Relaxed structures from a DFT study of an adlayer of (CH3)3CN on Si-terminated Mo3Si(110)

They can include metastable forms and reference structures, such as a clean host or a free molecule. Learned potentials proposed many of the starting structures, and made any amorphous part.

A slab (C24H54Mo72N6Si36), relaxed in rev-vdW-DF2 with the first 48 atoms held:
192
Lattice="14.6733 0 0 -4.8911 13.8341 0 0 0 25" pbc="T T F"
Si 7.337 0 6
Si 3.261 1.153 6
Si -0.815 2.306 6
Si 9.782 3.459 6
Si 5.706 4.611 6
Si 1.63 5.764 6
Si -2.446 6.917 6
Si 8.152 8.07 6
Si 4.076 9.223 6
Si 0 10.376 6
Si -4.076 11.528 6
Si 6.522 12.681 6
Mo 0.815 0.288 6.865
Mo 9.782 0.865 6.865
Mo 7.337 2.594 6.865
Mo 1.63 3.17 6.865
Mo -0.815 4.9 6.865
Mo 8.152 5.476 6.865
Mo 5.706 7.205 6.865
Mo 0 7.782 6.865
Mo -2.446 9.511 6.865
Mo 6.521 10.087 6.865
Mo 4.076 11.817 6.865
Mo -1.63 12.393 6.865
Mo 5.299 0.576 7.729
Mo 12.635 0.576 7.729
Mo 4.484 2.882 7.729
Mo 11.82 2.882 7.729
Mo 3.668 5.188 7.729
Mo 11.005 5.188 7.729
Mo 2.853 7.493 7.729
Mo 10.19 7.493 7.729
Mo 2.038 9.799 7.729
Mo 9.375 9.799 7.729
Mo 1.223 12.105 7.729
Mo 8.559 12.105 7.729
Mo 8.152 0.288 8.594
Mo 2.446 0.865 8.594
Mo 0 2.594 8.594
Mo 8.967 3.17 8.594
Mo 6.522 4.9 8.594
Mo 0.815 5.476 8.594
Mo -1.63 7.205 8.594
Mo 7.337 7.782 8.594
Mo 4.891 9.511 8.594
Mo -0.815 10.087 8.594
Mo -3.261 11.817 8.594
Mo 5.706 12.393 8.594
Si 14.664 0.004 9.432
Si 6.521 2.314 9.434
Si 2.439 3.466 9.442
Si -1.628 4.621 9.448
Si 8.97 5.747 9.435
Si 4.892 6.925 9.434
Si 0.817 8.062 9.434
Si -3.253 9.225 9.434
Si 7.346 10.364 9.42
Si -0.827 12.684 9.424
Si 10.575 1.113 9.48
Si 3.287 11.552 9.475
Mo 4.16 1.482 10.333
Mo 4.793 4.318 10.313
Mo 11.32 6.609 10.31
Mo 9.072 8.375 10.299
Mo 3.171 8.907 10.308
Mo 0.901 10.689 10.28
Mo 9.691 11.209 10.34
Mo 7.421 12.993 10.311
Mo 1.56 13.533 10.341
Mo 12.939 2.005 10.355
Mo 10.686 3.755 10.356
Mo 2.533 6.081 10.353
Mo 1.222 1.737 11.111
Mo 7.722 3.997 11.126
Mo 6.939 6.318 11.118
Mo -0.413 6.354 11.136
Mo 6.142 8.628 11.12
Mo -1.192 8.675 11.146
Mo -2.049 10.946 11.135
Mo 5.356 10.934 11.108
Mo -2.887 13.253 11.14
Mo 8.546 1.696 11.172
Mo 0.413 4.056 11.182
Mo 4.479 13.218 11.372
Mo -0.125 12.898 12.022
Mo 9.691 5.963 12.122
Mo 1.562 8.311 12.127
Mo 10.688 9.005 12.127
Mo 2.563 11.191 12.12
Mo 9.053 13.662 12.133
Mo 11.447 1.331 12.247
Mo 5.696 2.108 12.19
Mo 3.219 3.652 12.158
Mo 12.217 4.453 12.186
Mo 4.104 6.715 12.195
Mo 8.145 10.538 12.192
Si 8.182 7.969 12.648
Si 4.116 9.264 12.643
Si 3.239 1.055 12.664
Si -0.857 2.478 12.682
Si 9.809 3.304 12.705
Si 5.668 4.707 12.663
Si 1.696 5.648 12.732
Si -2.469 7.024 12.674
Si 0.092 10.394 12.691
Si 10.546 11.621 12.71
Si 6.667 12.579 12.665
Si 7.078 0.055 12.752
N 3.381 12.745 13.362
N 13.297 1.161 13.723
N 4.018 2.277 13.683
N 10.397 4.665 13.672
N 2.302 7.031 13.666
N 9.873 10.274 13.665
H 9.928 0.554 14.697
H 1.069 1.038 14.755
H 5.745 11.889 14.764
C 3.701 12.684 14.834
H 4.489 10.642 14.865
H 8.82 6.395 15.037
H -4.568 13.293 14.975
H 4.824 0.13 15.07
H 8.252 0.974 15.111
H 6.367 2.265 15.059
H 8.082 4.784 15.072
H 10.376 8.06 15.09
C 13.629 1.152 15.188
C 4.188 2.21 15.17
C 10.252 4.75 15.16
C 2.312 7.143 15.164
H 2.764 9.271 15.192
H -2.606 9.987 15.198
C 9.899 10.168 15.158
H 1.992 11.371 15.222
C 4.764 11.651 15.203
C 9.051 0.234 15.28
H 11.016 2.719 15.315
H -0.059 3.104 15.254
H 5.615 3.863 15.307
H 4.014 5.774 15.292
H 0.225 6.563 15.348
H 11.469 6.556 15.318
H 1.025 8.903 15.266
C 0.326 0.488 15.35
H 1.356 5.187 15.444
H 4.447 7.493 15.359
H 8.65 8.409 15.357
H -3.18 11.665 15.358
H 8.812 12.036 15.38
H 1.647 13.099 15.444
H 3.104 0.335 15.472
H 9.263 2.857 15.538
H 12.861 3.167 15.523
H 3.13 4.062 15.497
C 8.899 5.398 15.484
H 7.798 10.588 15.465
H 7.335 13.34 15.453
C 4.111 0.75 15.634
H 2.087 2.627 15.557
C 5.548 2.797 15.572
H 12.376 5.06 15.555
C 2.02 8.578 15.606
C 9.674 8.73 15.599
C -3.389 10.622 15.646
C 2.409 12.321 15.585
C -0.91 2.583 15.725
C 1.206 6.238 15.732
C 3.701 6.749 15.686
C 3.074 3.02 15.831
C 10.227 3.34 15.755
C 11.413 5.552 15.755
C 8.775 11.012 15.752
C 12.548 0.411 15.981
H 11.666 1.043 16.129
H 4.884 11.634 16.298
H 9.31 0.239 16.351
H 0.64 0.488 16.407
H 8.762 5.478 16.575
H 4.348 0.668 16.707
H 5.696 2.701 16.66
H 2.059 8.641 16.706
H 9.813 8.642 16.688
H -3.319 10.547 16.742
H 2.612 12.232 16.663
H -0.743 2.569 16.815
H 10.359 3.366 16.848
H 11.29 5.653 16.845
H 1.185 6.293 16.832
H 3.708 6.708 16.787
H 3.168 2.994 16.928
H 8.84 11.031 16.851
H 12.928 0.12 16.973

A slab (C24H54Mo72N6Si36), relaxed in rev-vdW-DF2 with the first 48 atoms held:
192
Lattice="14.6733 0 0 -4.8911 13.8341 0 0 0 25" pbc="T T F"
Si 7.337 0 6
Si 3.261 1.153 6
Si -0.815 2.306 6
Si 9.782 3.459 6
Si 5.706 4.611 6
Si 1.63 5.764 6
Si -2.446 6.917 6
Si 8.152 8.07 6
Si 4.076 9.223 6
Si 0 10.376 6
Si -4.076 11.528 6
Si 6.522 12.681 6
Mo 0.815 0.288 6.865
Mo 9.782 0.865 6.865
Mo 7.337 2.594 6.865
Mo 1.63 3.17 6.865
Mo -0.815 4.9 6.865
Mo 8.152 5.476 6.865
Mo 5.706 7.205 6.865
Mo 0 7.782 6.865
Mo -2.446 9.511 6.865
Mo 6.521 10.087 6.865
Mo 4.076 11.817 6.865
Mo -1.63 12.393 6.865
Mo 5.299 0.576 7.729
Mo 12.635 0.576 7.729
Mo 4.484 2.882 7.729
Mo 11.82 2.882 7.729
Mo 3.668 5.188 7.729
Mo 11.005 5.188 7.729
Mo 2.853 7.493 7.729
Mo 10.19 7.493 7.729
Mo 2.038 9.799 7.729
Mo 9.375 9.799 7.729
Mo 1.223 12.105 7.729
Mo 8.559 12.105 7.729
Mo 8.152 0.288 8.594
Mo 2.446 0.865 8.594
Mo 0 2.594 8.594
Mo 8.967 3.17 8.594
Mo 6.522 4.9 8.594
Mo 0.815 5.476 8.594
Mo -1.63 7.205 8.594
Mo 7.337 7.782 8.594
Mo 4.891 9.511 8.594
Mo -0.815 10.087 8.594
Mo -3.261 11.817 8.594
Mo 5.706 12.393 8.594
Si 14.665 0.003 9.424
Si 2.452 3.454 9.42
Si 4.893 6.926 9.416
Si 11.404 9.221 9.422
Si 7.326 10.374 9.434
Si 3.26 11.536 9.448
Si -0.832 12.669 9.43
Si 10.591 1.143 9.455
Si 6.543 2.328 9.462
Si -1.604 4.631 9.489
Si 8.957 5.745 9.463
Si 0.789 8.046 9.46
Mo 4.18 1.47 10.336
Mo 12.962 1.994 10.296
Mo 10.665 3.763 10.331
Mo 4.805 4.269 10.288
Mo 2.522 6.106 10.295
Mo 11.346 6.605 10.34
Mo 9.057 8.381 10.343
Mo 3.16 8.917 10.345
Mo 0.899 10.684 10.316
Mo 9.68 11.234 10.307
Mo 1.536 13.524 10.313
Mo 7.415 12.992 10.357
Mo 1.228 1.717 11.104
Mo 0.504 4.049 11.124
Mo 6.898 6.298 11.094
Mo -1.229 8.627 11.129
Mo 6.148 8.62 11.136
Mo -2.091 10.913 11.112
Mo -2.885 13.233 11.123
Mo 8.543 1.672 11.158
Mo 5.291 10.914 11.166
Mo 4.477 13.219 11.169
Mo 7.752 3.993 11.333
Mo -0.372 6.334 11.391
Mo 11.389 1.333 12.142
Mo 12.383 4.292 12.119
Mo 9.627 5.981 12.107
Mo 4.184 6.62 12.066
Mo 8.082 10.545 12.116
Mo 2.527 11.207 12.148
Mo -0.069 12.87 12.07
Mo 5.692 2.04 12.227
Mo 3.188 3.637 12.15
Mo 1.579 8.416 12.209
Mo 10.584 9.024 12.206
Mo 8.997 13.615 12.177
Si 3.25 0.981 12.643
Si -0.773 2.353 12.628
Si 5.596 4.607 12.612
Si -0.065 10.388 12.649
Si 1.841 5.782 12.684
Si 11.983 6.975 12.749
Si 8.154 7.942 12.702
Si 4.144 9.098 12.693
Si 10.546 11.595 12.659
Si 2.354 13.751 12.708
Si 10.043 3.337 12.76
Si 6.577 12.525 12.755
N -1.413 5.896 13.336
N 8.746 4.371 13.35
N 12.151 0.055 13.684
N 3.893 2.252 13.679
N 8.885 9.254 13.671
N 2.782 9.693 13.669
H 6.766 2.712 14.384
H 0.377 7.595 14.492
H 6.283 5.235 14.713
H 8.375 2.072 14.778
H -0.267 3.892 14.818
C 8.265 4.252 14.777
H 1.043 5.095 14.76
C -0.997 5.937 14.787
H 7.661 6.33 14.841
H 1.605 2.695 14.946
C 7.657 2.871 15.019
H -1.26 8.098 14.966
H 1.922 0.945 15.059
H 11.958 2.375 15.118
C -0.483 7.333 15.132
H 6.828 9.947 15.127
H 3.638 11.803 15.102
H 9.46 13.408 15.145
C 12.252 0.226 15.175
C 3.711 2.192 15.162
C 0.042 4.888 15.17
C 7.28 5.354 15.165
C 8.904 9.323 15.162
C 2.797 9.802 15.158
H 4.857 10.505 15.155
H 9.009 11.489 15.156
H 4.202 0.073 15.315
H 14.122 1.33 15.257
H 10.458 1.432 15.345
H 9.433 7.223 15.337
H 1.24 11.316 15.295
C 2.224 1.934 15.443
H 3.551 4.354 15.353
H 12.082 4.627 15.42
H 11.636 6.352 15.401
H 4.137 8.103 15.439
H 7.037 8.213 15.424
H 0.624 9.649 15.402
H 10.582 10.695 15.374
H 5.603 1.145 15.525
H 10.228 3.635 15.487
H 2.413 7.669 15.464
H 10.808 8.34 15.464
C 3.876 10.819 15.54
C 13.725 0.36 15.59
C 11.523 1.495 15.612
H 9.916 5.378 15.622
C 12.439 5.642 15.632
C 7.452 9.208 15.647
C 9.512 10.643 15.632
H 7.109 11.922 15.561
H 5.609 12.876 15.631
C 4.533 1.034 15.745
H 5.183 3.718 15.671
C 9.465 4.388 15.716
C 9.752 8.192 15.737
C 1.453 10.31 15.688
C 4.114 3.521 15.803
C 3.139 8.436 15.77
C 6.682 12.88 15.874
H 7.351 2.768 16.072
H -0.162 7.376 16.185
H 0.141 4.861 16.267
H 7.145 5.368 16.258
H 2.02 1.96 16.525
H 3.948 10.923 16.634
H 13.823 0.307 16.686
H 11.605 1.62 16.704
H -1.999 5.719 16.705
H 7.378 9.378 16.733
H 9.414 10.736 16.725
H 4.398 0.987 16.837
H 9.146 4.248 16.761
H 9.671 8.169 16.835
H 1.488 10.365 16.787
H 3.903 3.495 16.883
H 3.143 8.5 16.869
H 6.786 12.964 16.968

A slab (C28H63Mo72N7Si36), relaxed in rev-vdW-DF2 with the first 48 atoms held:
206
Lattice="14.6733 0 0 -4.8911 13.8341 0 0 0 25" pbc="T T F"
Si 7.337 0 6
Si 3.261 1.153 6
Si -0.815 2.306 6
Si 9.782 3.459 6
Si 5.706 4.611 6
Si 1.63 5.764 6
Si -2.446 6.917 6
Si 8.152 8.07 6
Si 4.076 9.223 6
Si 0 10.376 6
Si -4.076 11.528 6
Si 6.522 12.681 6
Mo 0.815 0.288 6.865
Mo 9.782 0.865 6.865
Mo 7.337 2.594 6.865
Mo 1.63 3.17 6.865
Mo -0.815 4.9 6.865
Mo 8.152 5.476 6.865
Mo 5.706 7.205 6.865
Mo 0 7.782 6.865
Mo -2.446 9.511 6.865
Mo 6.521 10.087 6.865
Mo 4.076 11.817 6.865
Mo -1.63 12.393 6.865
Mo 5.299 0.576 7.729
Mo 12.635 0.576 7.729
Mo 4.484 2.882 7.729
Mo 11.82 2.882 7.729
Mo 3.668 5.188 7.729
Mo 11.005 5.188 7.729
Mo 2.853 7.493 7.729
Mo 10.19 7.493 7.729
Mo 2.038 9.799 7.729
Mo 9.375 9.799 7.729
Mo 1.223 12.105 7.729
Mo 8.559 12.105 7.729
Mo 8.152 0.288 8.594
Mo 2.446 0.865 8.594
Mo 0 2.594 8.594
Mo 8.967 3.17 8.594
Mo 6.522 4.9 8.594
Mo 0.815 5.476 8.594
Mo -1.63 7.205 8.594
Mo 7.337 7.782 8.594
Mo 4.891 9.511 8.594
Mo -0.815 10.087 8.594
Mo -3.261 11.817 8.594
Mo 5.706 12.393 8.594
Si 14.666 0.011 9.428
Si 6.512 2.305 9.432
Si 2.436 3.457 9.441
Si -1.632 4.623 9.447
Si 8.961 5.747 9.431
Si 4.888 6.914 9.427
Si 0.821 8.061 9.433
Si 7.345 10.365 9.411
Si 10.575 1.119 9.472
Si -3.252 9.255 9.463
Si 3.274 11.546 9.47
Si -0.841 12.664 9.475
Mo 4.798 4.31 10.303
Mo 11.307 6.628 10.303
Mo 9.068 8.384 10.349
Mo 3.179 8.898 10.291
Mo 0.881 10.686 10.318
Mo 9.691 11.207 10.283
Mo 7.426 13.005 10.286
Mo 1.553 13.526 10.342
Mo 4.156 1.459 10.353
Mo 12.945 1.999 10.351
Mo 10.687 3.751 10.351
Mo 2.532 6.066 10.354
Mo 1.225 1.725 11.126
Mo 7.723 3.986 11.122
Mo -0.408 6.337 11.138
Mo 6.929 6.306 11.134
Mo -1.222 8.636 11.113
Mo 6.128 8.606 11.098
Mo 5.365 10.925 11.082
Mo -2.919 13.243 11.123
Mo 8.539 1.688 11.159
Mo 0.406 4.04 11.185
Mo -2.05 10.928 11.348
Mo 4.487 13.221 11.343
Mo 3.21 3.631 12.134
Mo 9.698 5.924 12.098
Mo 1.592 8.249 12.126
Mo 8.046 10.541 12.114
Mo 2.604 11.188 12.104
Mo -0.177 12.899 12.12
Mo 11.431 1.329 12.229
Mo 5.695 2.091 12.194
Mo 12.216 4.437 12.184
Mo 4.12 6.698 12.185
Mo 9.038 13.636 12.151
Mo 10.571 8.99 12.257
Si 5.661 4.677 12.645
Si 12.182 6.996 12.64
Si 4.122 9.251 12.627
Si 10.442 11.575 12.626
Si 6.653 12.587 12.627
Si 3.235 1.047 12.732
Si -0.859 2.445 12.676
Si 9.809 3.281 12.705
Si 1.712 5.619 12.744
Si 8.166 7.907 12.692
Si 0.274 10.255 12.742
Si 7.062 0.019 12.753
N 3.459 12.779 13.317
N -1.03 11.244 13.366
N 13.253 1.154 13.727
N 4.034 2.334 13.691
N 10.401 4.646 13.664
N 2.373 6.988 13.675
N 8.708 9.249 13.712
H -2.725 9.278 14.394
H 9.941 0.742 14.571
H 0.98 0.745 14.714
H -1.035 8.872 14.749
H 4.764 10.817 14.716
H -2.504 12.909 14.739
H 6.252 9.227 14.772
C -1.466 11.016 14.796
H -3.576 11.499 14.843
H 5.936 12.152 14.753
C 3.843 12.782 14.774
H 8.573 6.177 14.868
H 7.78 11.423 14.928
H 8.25 1.047 15.028
C -1.856 9.556 15.016
H 8.08 4.492 15.054
C 10.228 4.771 15.142
C 4.962 11.816 15.131
H 9.778 13.151 15.086
C 9.105 0.366 15.183
C 13.583 1.169 15.194
C 4.196 2.411 15.178
H 6.328 2.828 15.152
H 0.09 3.002 15.195
H 2.53 3.811 15.218
H 5.335 4.303 15.167
H 11.28 6.688 15.191
C 2.387 7.103 15.169
H 6.994 7.665 15.187
H 1.578 9.11 15.174
C 8.391 9.357 15.183
C -2.62 11.916 15.189
H 5.346 0.586 15.266
H 0.217 6.951 15.282
H 3.351 9.055 15.283
H 2.354 11.319 15.286
C 0.187 0.357 15.371
H 11.217 2.862 15.376
H 13.032 3.283 15.439
C 8.794 5.25 15.413
H 3.688 5.38 15.367
H 4.539 6.938 15.362
C 7 8.743 15.417
H 1.779 13.002 15.369
H 1.052 5.388 15.46
H 0.549 10.674 15.528
H 3.606 0.358 15.585
H 9.463 2.803 15.63
C 5.405 3.278 15.554
H 12.296 5.286 15.568
C 2.423 8.563 15.61
C 8.369 10.816 15.626
C 2.627 12.341 15.573
H 7.384 13.339 15.644
H 2.121 2.17 15.748
C -0.816 2.602 15.677
C 11.292 5.718 15.705
C 3.636 6.413 15.715
C 1.102 6.459 15.716
H 9.529 7.59 15.749
H 9.383 11.231 15.665
C -0.309 11.318 15.744
H -0.002 12.361 15.658
C 4.463 1.022 15.752
C 2.896 2.945 15.786
C 10.367 3.401 15.803
H 10.409 9.117 15.938
C 12.485 0.51 16.026
H 11.557 1.085 16.019
C 9.43 8.636 16.036
H -2.118 9.393 16.074
H 9.393 0.4 16.245
H 5.046 11.738 16.227
H -2.686 12.018 16.285
H 0.537 0.385 16.416
H 8.626 5.409 16.491
H 6.694 8.869 16.468
H 7.934 10.898 16.635
H 5.494 3.333 16.652
H 2.366 8.623 16.709
H 2.838 12.364 16.654
H 4.647 1.081 16.837
H -0.658 2.617 16.768
H 3.037 3.238 16.838
H 11.129 5.887 16.781
H 3.636 6.417 16.818
H 1.053 6.553 16.812
H -0.621 11.129 16.783
H 10.514 3.497 16.891
H 12.821 0.413 17.072
H 9.133 8.675 17.096

A slab (C28H63Mo72N7Si36), relaxed in rev-vdW-DF2 with the first 48 atoms held:
206
Lattice="14.6733 0 0 -4.8911 13.8341 0 0 0 25" pbc="T T F"
Si 7.337 0 6
Si 3.261 1.153 6
Si -0.815 2.306 6
Si 9.782 3.459 6
Si 5.706 4.611 6
Si 1.63 5.764 6
Si -2.446 6.917 6
Si 8.152 8.07 6
Si 4.076 9.223 6
Si 0 10.376 6
Si -4.076 11.528 6
Si 6.522 12.681 6
Mo 0.815 0.288 6.865
Mo 9.782 0.865 6.865
Mo 7.337 2.594 6.865
Mo 1.63 3.17 6.865
Mo -0.815 4.9 6.865
Mo 8.152 5.476 6.865
Mo 5.706 7.205 6.865
Mo 0 7.782 6.865
Mo -2.446 9.511 6.865
Mo 6.521 10.087 6.865
Mo 4.076 11.817 6.865
Mo -1.63 12.393 6.865
Mo 5.299 0.576 7.729
Mo 12.635 0.576 7.729
Mo 4.484 2.882 7.729
Mo 11.82 2.882 7.729
Mo 3.668 5.188 7.729
Mo 11.005 5.188 7.729
Mo 2.853 7.493 7.729
Mo 10.19 7.493 7.729
Mo 2.038 9.799 7.729
Mo 9.375 9.799 7.729
Mo 1.223 12.105 7.729
Mo 8.559 12.105 7.729
Mo 8.152 0.288 8.594
Mo 2.446 0.865 8.594
Mo 0 2.594 8.594
Mo 8.967 3.17 8.594
Mo 6.522 4.9 8.594
Mo 0.815 5.476 8.594
Mo -1.63 7.205 8.594
Mo 7.337 7.782 8.594
Mo 4.891 9.511 8.594
Mo -0.815 10.087 8.594
Mo -3.261 11.817 8.594
Mo 5.706 12.393 8.594
Si 14.659 0.013 9.418
Si 6.517 2.299 9.441
Si 2.441 3.461 9.434
Si -1.629 4.624 9.438
Si 8.957 5.755 9.439
Si 4.892 6.909 9.437
Si 0.824 8.066 9.433
Si 7.346 10.366 9.414
Si 10.576 1.121 9.47
Si -3.251 9.259 9.467
Si 3.285 11.54 9.47
Si -0.834 12.665 9.469
Mo 4.161 1.457 10.299
Mo 12.939 2.006 10.349
Mo 10.689 3.758 10.344
Mo 11.309 6.639 10.306
Mo 3.183 8.9 10.298
Mo 0.888 10.699 10.316
Mo 9.692 11.21 10.281
Mo 7.427 13.011 10.289
Mo 1.567 13.507 10.332
Mo 4.811 4.293 10.354
Mo 2.529 6.068 10.359
Mo 9.062 8.383 10.358
Mo 1.211 1.75 11.104
Mo 7.736 4 11.122
Mo -0.424 6.358 11.118
Mo 6.13 8.608 11.113
Mo -1.212 8.662 11.121
Mo 5.371 10.926 11.089
Mo -2.922 13.267 11.084
Mo 8.54 1.698 11.159
Mo 0.4 4.059 11.186
Mo 6.924 6.307 11.183
Mo -2.038 10.965 11.334
Mo 4.494 13.225 11.339
Mo 9.704 5.939 12.099
Mo 1.592 8.276 12.136
Mo 8.059 10.552 12.114
Mo 2.615 11.192 12.111
Mo -0.16 12.98 12.125
Mo 11.433 1.34 12.23
Mo 5.733 2.062 12.154
Mo 3.237 3.627 12.166
Mo 12.221 4.462 12.173
Mo 4.096 6.718 12.194
Mo 10.588 9.019 12.249
Mo 9.05 13.66 12.154
Si 3.218 1.077 12.633
Si -2.485 7.028 12.647
Si 4.117 9.255 12.644
Si 10.458 11.609 12.619
Si 6.667 12.597 12.632
Si -0.861 2.47 12.668
Si 9.817 3.307 12.699
Si 5.634 4.716 12.739
Si 1.693 5.615 12.723
Si 8.183 7.929 12.714
Si 0.266 10.302 12.731
Si 7.087 0.02 12.758
N -0.993 11.358 13.343
N 3.484 12.779 13.322
N 13.284 1.189 13.739
N 5.004 3.363 13.695
N 10.451 4.663 13.653
N 2.225 6.967 13.715
N 8.767 9.27 13.712
H 10.217 0.611 14.516
H -3.075 9.874 14.459
H -3.203 12.451 14.51
H 1.029 0.808 14.707
H -1.512 9.073 14.719
H 6.354 9.553 14.741
H 5.908 11.887 14.683
C -1.426 11.257 14.781
C 3.909 12.81 14.768
H 8.552 1.12 14.862
H 8.553 6.072 14.878
H 4.562 10.746 14.876
H -0.163 7.181 14.978
H 0.646 8.764 14.972
C -2.13 9.925 15.029
H 8.119 11.563 14.972
C 9.316 0.366 15.102
H 8.204 4.354 15.052
C 10.307 4.78 15.132
H -1.8 13.363 15.085
C 13.639 1.243 15.205
H 0.238 3.005 15.21
H 2.778 3.161 15.167
C 4.973 3.249 15.187
H 11.235 6.758 15.169
C 2.001 7.094 15.191
H 6.893 7.934 15.236
C 8.486 9.427 15.181
C 4.926 11.745 15.155
C -2.33 12.404 15.17
H 9.826 13.225 15.165
H 5.904 1.294 15.268
H 7.063 2.644 15.285
H 11.389 2.922 15.303
H 13.189 3.405 15.348
H 4.604 5.402 15.331
C 0.246 0.443 15.388
H 3.579 1.591 15.357
C 8.852 5.163 15.419
C 0.651 7.77 15.432
H 3.103 8.955 15.384
C 7.026 9.014 15.421
H 2.307 11.527 15.413
H 1.886 13.261 15.411
H 1.024 5.179 15.489
H 12.344 5.419 15.532
H 0.552 10.609 15.475
H 9.76 11.15 15.519
C 3.631 2.653 15.638
H 2.793 5.107 15.625
H 4.109 7.505 15.605
C 8.699 10.878 15.605
H 0.216 12.351 15.64
C 2.681 12.535 15.627
C 6.085 2.306 15.655
C -0.72 2.682 15.652
H 9.664 2.778 15.672
H 6.271 4.928 15.666
C 11.317 5.79 15.68
C -0.219 11.35 15.712
H 7.394 13.448 15.664
C 10.546 3.421 15.787
C 5.222 4.633 15.808
C 1.917 5.715 15.849
H 9.233 7.497 15.847
C 3.119 7.94 15.809
H 10.45 8.784 15.871
C 9.395 8.555 16.044
C 12.56 0.595 16.074
H -2.366 9.821 16.1
H 9.562 0.435 16.173
H 11.656 1.201 16.15
H 5.079 11.77 16.247
H -2.681 12.281 16.207
H 0.613 0.523 16.424
H 8.674 5.293 16.499
H 0.454 7.871 16.512
H 6.725 9.224 16.46
H -0.617 2.726 16.749
H 3.526 2.722 16.733
H 8.395 11.012 16.655
H 2.932 12.603 16.697
H 6.12 2.27 16.757
H 11.156 5.948 16.759
H -0.541 11.187 16.753
H 10.759 3.526 16.863
H 5.01 4.628 16.889
H 1.834 5.816 16.944
H 2.985 8.016 16.899
H 12.953 0.441 17.092
H 9.173 8.739 17.108
